Relaxed structures from a DFT study of the Σ61 (11 1 0)[001] symmetric tilt grain boundary in bcc Ta

They can include metastable forms and reference structures, such as a clean host or a free molecule. Learned potentials proposed many of the starting structures, and made any amorphous part.

The cleaved cell (Ta102), relaxed in r2SCAN:
102
Lattice="3.3048 0 0 -1.6524 18.2515 0 0 0 43.7351" pbc="T T F"
Ta 0.827 9.965 6.926
Ta 0.827 13.14 7.215
Ta 0.827 16.434 7.495
Ta 2.479 1.483 7.78
Ta 2.479 4.823 8.073
Ta 2.479 8.12 8.16
Ta -0.825 11.359 8.541
Ta -0.825 14.665 8.781
Ta -0.825 17.96 9.064
Ta 0.827 3.007 9.347
Ta 0.827 6.307 9.638
Ta 0.827 9.574 9.977
Ta 0.827 12.893 10.292
Ta 0.827 16.169 10.564
Ta 2.479 1.205 10.846
Ta 2.479 4.48 11.123
Ta 2.479 7.776 11.464
Ta -0.825 11.09 11.823
Ta -0.825 14.391 12.132
Ta -0.825 17.651 12.412
Ta 0.827 2.665 12.689
Ta 0.827 5.964 12.96
Ta 0.827 9.288 13.261
Ta 0.827 12.617 13.604
Ta 0.827 15.881 13.92
Ta 2.479 0.856 14.199
Ta 2.479 4.133 14.445
Ta 2.479 7.474 14.721
Ta -0.825 10.837 15.067
Ta -0.825 14.111 15.439
Ta -0.825 17.326 15.757
Ta 0.827 2.3 15.981
Ta 0.827 5.614 16.175
Ta 0.827 9.027 16.494
Ta 0.827 12.361 16.915
Ta 0.827 15.575 17.322
Ta 2.479 0.491 17.592
Ta 2.479 3.769 17.719
Ta 2.479 7.148 17.887
Ta -0.825 10.578 18.308
Ta -0.825 13.863 18.828
Ta -0.825 16.955 19.222
Ta 0.827 1.967 19.311
Ta 0.827 5.292 19.374
Ta 0.827 8.689 19.592
Ta 0.827 12.192 20.214
Ta 2.479 0.211 20.945
Ta 0.827 15.173 20.921
Ta 2.479 3.527 20.968
Ta 2.479 6.833 21.002
Ta -0.825 10.341 21.289
Ta 0.827 1.842 22.618
Ta 0.827 5.144 22.618
Ta 0.827 8.438 22.607
Ta -0.825 13.374 22.611
Ta -0.825 16.767 22.615
Ta -0.825 10.342 23.933
Ta 2.479 6.84 24.216
Ta 2.479 0.212 24.271
Ta 2.479 3.529 24.251
Ta 0.827 15.179 24.306
Ta 0.827 12.195 25.003
Ta 0.827 8.688 25.635
Ta 0.827 5.292 25.845
Ta 0.827 1.97 25.908
Ta -0.825 16.962 25.997
Ta -0.825 13.871 26.385
Ta -0.825 10.583 26.905
Ta 2.479 7.149 27.343
Ta 2.479 3.774 27.522
Ta 2.479 0.499 27.65
Ta 0.827 15.579 27.915
Ta 0.827 12.367 28.314
Ta 0.827 9.04 28.729
Ta 0.827 5.624 29.052
Ta 0.827 2.299 29.244
Ta -0.825 17.328 29.472
Ta -0.825 14.123 29.787
Ta -0.825 10.847 30.153
Ta 2.479 7.472 30.512
Ta 2.479 4.133 30.77
Ta 2.479 0.861 31.005
Ta 0.827 15.874 31.287
Ta 0.827 12.621 31.6
Ta 0.827 9.303 31.926
Ta 0.827 5.964 32.293
Ta 0.827 2.672 32.597
Ta -0.825 17.662 32.861
Ta -0.825 14.386 33.157
Ta -0.825 11.107 33.447
Ta 2.479 7.781 33.764
Ta 2.479 4.501 34.102
Ta 2.479 1.205 34.368
Ta 0.827 16.171 34.648
Ta 0.827 12.882 34.947
Ta 0.827 9.57 35.2
Ta 0.827 6.322 35.577
Ta 0.827 3.012 35.655
Ta -0.825 17.938 35.937
Ta -0.825 14.654 36.229
Ta -0.825 11.359 36.517
Ta 2.479 8.172 36.809

The cleaved cell (Ta102), relaxed in r2SCAN:
102
Lattice="3.3048 0 0 -1.6524 18.2515 0 0 0 43.7351" pbc="T T F"
Ta 2.479 4.921 6.81
Ta 2.479 8.099 7.106
Ta -0.825 11.413 7.391
Ta -0.825 14.72 7.683
Ta 0.827 3.075 8.046
Ta -0.825 18.047 7.977
Ta 0.827 6.31 8.425
Ta 0.827 9.634 8.665
Ta 0.827 12.942 8.962
Ta 0.827 16.236 9.256
Ta 2.479 1.268 9.546
Ta 2.479 4.517 9.862
Ta 2.479 7.848 10.173
Ta -0.825 11.149 10.446
Ta -0.825 14.445 10.751
Ta -0.825 17.702 11.041
Ta 0.827 2.713 11.371
Ta 0.827 6.02 11.697
Ta 0.827 9.36 11.992
Ta 0.827 12.662 12.298
Ta 0.827 15.922 12.622
Ta 2.479 0.903 12.911
Ta 2.479 4.181 13.151
Ta 2.479 7.545 13.443
Ta -0.825 10.893 13.761
Ta -0.825 14.158 14.111
Ta -0.825 17.371 14.441
Ta 0.827 2.353 14.683
Ta 0.827 5.687 14.897
Ta 0.827 9.097 15.215
Ta 0.827 12.406 15.603
Ta 0.827 15.618 15.977
Ta 2.479 0.536 16.262
Ta 2.479 3.827 16.409
Ta 2.479 7.227 16.623
Ta -0.825 10.636 17.04
Ta -0.825 13.928 17.512
Ta -0.825 17 17.909
Ta 0.827 2.005 18
Ta 0.827 5.341 18.076
Ta 0.827 8.784 18.346
Ta 0.827 12.248 18.905
Ta 2.479 0.243 19.637
Ta 0.827 15.217 19.597
Ta 2.479 3.558 19.664
Ta 2.479 6.866 19.713
Ta -0.825 10.451 20.083
Ta 0.827 1.853 21.298
Ta 0.827 5.144 21.312
Ta 0.827 8.428 21.33
Ta -0.825 13.406 21.282
Ta -0.825 16.784 21.289
Ta -0.825 10.203 22.722
Ta 2.479 6.801 22.932
Ta 2.479 0.208 22.967
Ta 2.479 3.509 22.95
Ta 0.827 15.174 22.986
Ta 0.827 12.144 23.626
Ta 0.827 8.6 24.391
Ta 0.827 1.952 24.612
Ta 0.827 5.245 24.56
Ta -0.825 16.943 24.685
Ta -0.825 13.812 25.032
Ta -0.825 10.554 25.614
Ta 2.479 7.081 26.085
Ta 2.479 3.728 26.227
Ta 2.479 0.464 26.327
Ta 0.827 15.54 26.549
Ta 0.827 12.338 26.969
Ta 0.827 8.981 27.441
Ta 0.827 5.563 27.781
Ta 0.827 2.255 27.949
Ta -0.825 17.285 28.14
Ta -0.825 14.081 28.433
Ta -0.825 10.803 28.826
Ta 2.479 7.412 29.229
Ta 2.479 4.085 29.501
Ta 2.479 0.833 29.726
Ta 0.827 15.835 29.96
Ta 0.827 12.575 30.281
Ta 0.827 9.247 30.645
Ta 0.827 5.92 31.03
Ta 0.827 2.633 31.286
Ta -0.825 17.61 31.472
Ta -0.825 14.339 31.749
Ta -0.825 11.051 32.079
Ta 2.479 7.728 32.451
Ta 2.479 4.444 32.849
Ta 2.479 1.171 33.046
Ta 0.827 16.108 33.31
Ta 0.827 12.853 33.603
Ta 0.827 9.52 33.895
Ta 0.827 6.224 34.253
Ta 0.827 2.941 34.612
Ta -0.825 17.921 34.768
Ta -0.825 14.623 35.112
Ta -0.825 11.307 35.352
Ta 2.479 8.056 35.682
Ta 2.479 1.31 36.129
Ta 0.827 16.405 36.387
Ta 0.827 13.084 36.661
Ta 0.827 9.831 36.925
